Relaxed structures from a DFT study of the reaction H(g) + NH2* → NH* + H2(g) (abstraction by a radical) at a surface Si atom on otherwise H-covered 4H-SiC(0001)

They can include metastable forms and reference structures, such as a clean host or a free molecule. Learned potentials proposed many of the starting structures, and made any amorphous part.

A slab (C48H25NSi48), relaxed in r2SCAN+rVV10 with the first 36 atoms held:
122
Lattice="10.6518 0 0 -5.3259 9.2247 0 0 0 25" pbc="T T F"
H 1.775 0 6
H 7.101 0 6
H -0.888 1.538 6
H 4.438 1.538 6
H 1.775 3.075 6
H 7.101 3.075 6
H -0.888 4.612 6
H 4.438 4.612 6
H -3.551 6.15 6
H 1.775 6.15 6
H -0.888 7.687 6
H 4.438 7.687 6
C 1.775 0 7.08
C 7.101 0 7.08
C -0.888 1.538 7.08
C 4.438 1.538 7.08
C 1.775 3.075 7.08
C 7.101 3.075 7.08
C -0.888 4.612 7.08
C 4.438 4.612 7.08
C -3.551 6.15 7.08
C 1.775 6.15 7.08
C -0.888 7.687 7.08
C 4.438 7.687 7.08
Si 3.551 0 7.707
Si 8.877 0 7.707
Si 0.888 1.538 7.707
Si 6.213 1.538 7.707
Si -1.775 3.075 7.707
Si 3.551 3.075 7.707
Si 0.888 4.612 7.707
Si 6.213 4.612 7.707
Si -1.775 6.15 7.707
Si 3.551 6.15 7.707
Si -4.438 7.687 7.707
Si 0.888 7.687 7.707
C 3.55 0.001 9.589
C 8.877 0 9.589
C 0.888 1.538 9.589
C 6.213 1.537 9.589
C -1.775 3.075 9.588
C 3.55 3.075 9.589
C 0.888 4.612 9.588
C 6.213 4.612 9.588
C 3.55 6.15 9.588
C -1.775 6.15 9.589
C -4.438 7.688 9.589
C 0.887 7.687 9.589
Si 0.001 0.001 10.223
Si 5.325 0 10.223
Si 2.663 1.538 10.225
Si 7.989 1.538 10.221
Si 0 3.075 10.223
Si 5.325 3.075 10.223
Si -2.663 4.613 10.222
Si 2.663 4.612 10.223
Si 0 6.149 10.222
Si 5.326 6.15 10.221
Si -2.662 7.688 10.223
Si 2.663 7.687 10.222
C 0.001 0.001 12.113
C 5.325 0 12.113
C 2.662 1.539 12.117
C 7.989 1.537 12.11
C 0 3.075 12.113
C 5.325 3.075 12.113
C -2.663 4.613 12.111
C 2.663 4.612 12.113
C 0.001 6.149 12.112
C 5.326 6.15 12.11
C -2.662 7.688 12.113
C 2.662 7.687 12.111
Si 3.55 0.001 12.746
Si 8.876 0 12.737
Si 0.887 1.539 12.746
Si 6.214 1.537 12.738
Si -1.775 3.075 12.737
Si 3.55 3.076 12.746
Si 0.888 4.611 12.743
Si 6.214 4.612 12.737
Si 3.55 6.15 12.737
Si -1.774 6.15 12.739
Si -4.438 7.687 12.738
Si 0.887 7.687 12.739
C 3.55 0.002 14.634
C 0.886 1.54 14.634
C 6.215 1.537 14.619
C -1.776 3.075 14.622
C 3.551 3.078 14.635
C 0.893 4.603 14.626
C 6.216 4.613 14.623
C -1.774 6.149 14.624
C 3.551 6.151 14.623
C -4.438 7.686 14.619
C 0.887 7.686 14.624
C 3.55 9.223 14.623
Si 7.1 -0.001 15.239
Si 9.76 1.537 15.235
Si 7.101 3.073 15.238
Si -0.884 4.611 15.238
Si 4.442 4.616 15.235
Si 1.774 6.146 15.239
Si -3.549 6.151 15.239
Si -0.887 7.687 15.245
Si 4.44 7.687 15.238
Si 4.443 1.538 15.252
Si 1.783 3.063 15.268
Si -3.553 9.221 15.253
H 7.101 0.002 16.731
H 4.495 1.525 16.739
H 9.742 1.534 16.73
H 7.101 3.073 16.73
H -0.897 4.612 16.731
H 4.455 4.63 16.73
H -3.552 6.151 16.731
H 1.779 6.159 16.731
H -0.883 7.679 16.736
H 4.441 7.687 16.73
H -3.569 9.17 16.739
N 1.857 2.943 16.975
H 1.043 2.711 17.522
H 2.506 3.499 17.51

A slab (C48H24NSi48, net moment 1 μB), relaxed in r2SCAN+rVV10 with the first 36 atoms held:
121
Lattice="10.6518 0 0 -5.3259 9.2247 0 0 0 25" pbc="T T F"
H 1.775 0 6
H 7.101 0 6
H -0.888 1.538 6
H 4.438 1.538 6
H 1.775 3.075 6
H 7.101 3.075 6
H -0.888 4.612 6
H 4.438 4.612 6
H -3.551 6.15 6
H 1.775 6.15 6
H -0.888 7.687 6
H 4.438 7.687 6
C 1.775 0 7.08
C 7.101 0 7.08
C -0.888 1.538 7.08
C 4.438 1.538 7.08
C 1.775 3.075 7.08
C 7.101 3.075 7.08
C -0.888 4.612 7.08
C 4.438 4.612 7.08
C -3.551 6.15 7.08
C 1.775 6.15 7.08
C -0.888 7.687 7.08
C 4.438 7.687 7.08
Si 3.551 0 7.707
Si 8.877 0 7.707
Si 0.888 1.538 7.707
Si 6.213 1.538 7.707
Si -1.775 3.075 7.707
Si 3.551 3.075 7.707
Si 0.888 4.612 7.707
Si 6.213 4.612 7.707
Si -1.775 6.15 7.707
Si 3.551 6.15 7.707
Si -4.438 7.687 7.707
Si 0.888 7.687 7.707
C 3.55 0 9.589
C 8.877 0 9.589
C 0.888 1.538 9.589
C 6.213 1.538 9.589
C -1.775 3.075 9.589
C 3.55 3.075 9.589
C 0.888 4.612 9.589
C 6.213 4.612 9.589
C -1.775 6.15 9.589
C 3.551 6.15 9.589
C -4.438 7.687 9.589
C 0.888 7.687 9.589
Si 0 0 10.222
Si 5.326 0 10.222
Si 2.663 1.538 10.223
Si 7.989 1.538 10.222
Si 0 3.075 10.223
Si 5.326 3.075 10.223
Si -2.663 4.612 10.222
Si 2.663 4.612 10.223
Si 0 6.149 10.222
Si 5.326 6.15 10.222
Si -2.663 7.687 10.222
Si 2.663 7.687 10.223
C 0 0 12.113
C 5.326 0 12.111
C 2.663 1.538 12.114
C 7.989 1.537 12.112
C 0 3.075 12.113
C 5.325 3.075 12.113
C -2.663 4.612 12.112
C 2.662 4.612 12.113
C 0 6.149 12.112
C 5.326 6.149 12.112
C -2.663 7.687 12.111
C 2.663 7.687 12.112
Si 3.551 0 12.738
Si 8.876 0 12.74
Si 0.887 1.539 12.739
Si 6.214 1.537 12.739
Si -1.775 3.075 12.741
Si 3.55 3.076 12.74
Si 0.887 4.613 12.743
Si 6.214 4.613 12.74
Si -1.775 6.149 12.739
Si 3.551 6.149 12.741
Si -4.438 7.687 12.738
Si 0.888 7.687 12.739
C 3.551 -0.001 14.624
C 0.886 1.535 14.628
C 6.215 1.537 14.623
C -1.775 3.074 14.626
C 3.554 3.076 14.63
C 0.89 4.608 14.627
C 6.215 4.612 14.624
C -1.774 6.149 14.622
C 3.551 6.149 14.626
C -4.438 7.686 14.623
C 0.888 7.686 14.622
C 3.55 9.223 14.624
Si 4.442 1.534 15.24
Si 9.76 1.536 15.245
Si 1.775 3.075 15.244
Si 7.102 3.075 15.243
Si -0.887 4.612 15.249
Si 4.443 4.616 15.247
Si -3.548 6.149 15.242
Si 1.775 6.149 15.25
Si -0.886 7.685 15.241
Si 4.438 7.687 15.243
Si -3.55 9.22 15.239
Si 1.775 9.222 15.242
H 7.1 -0.001 16.733
H 4.453 1.526 16.732
H 9.756 1.53 16.736
H 7.098 3.073 16.734
H -0.905 4.62 16.737
H 4.454 4.618 16.737
H -3.549 6.151 16.733
H 1.776 6.173 16.737
H -0.887 7.687 16.732
H 4.442 7.689 16.734
H -3.548 9.207 16.731
N 1.755 3.147 16.988
H 2.169 2.343 17.465
